Relaxed crystal structures

HfTaN2 (Pbcm), relaxed in PBEsol:
{"group": "Pbcm", "cell": {"a": 6.07, "b": 5.244, "c": 5.472}, "sites": [["Hf", "4d", 0.127, 0.0827, 0.25], ["Ta", "4d", 0.3776, 0.5843, 0.25], ["N", "4c", 0.3817, 0.25, 0], ["N", "4c", 0.8671, 0.25, 0]]}
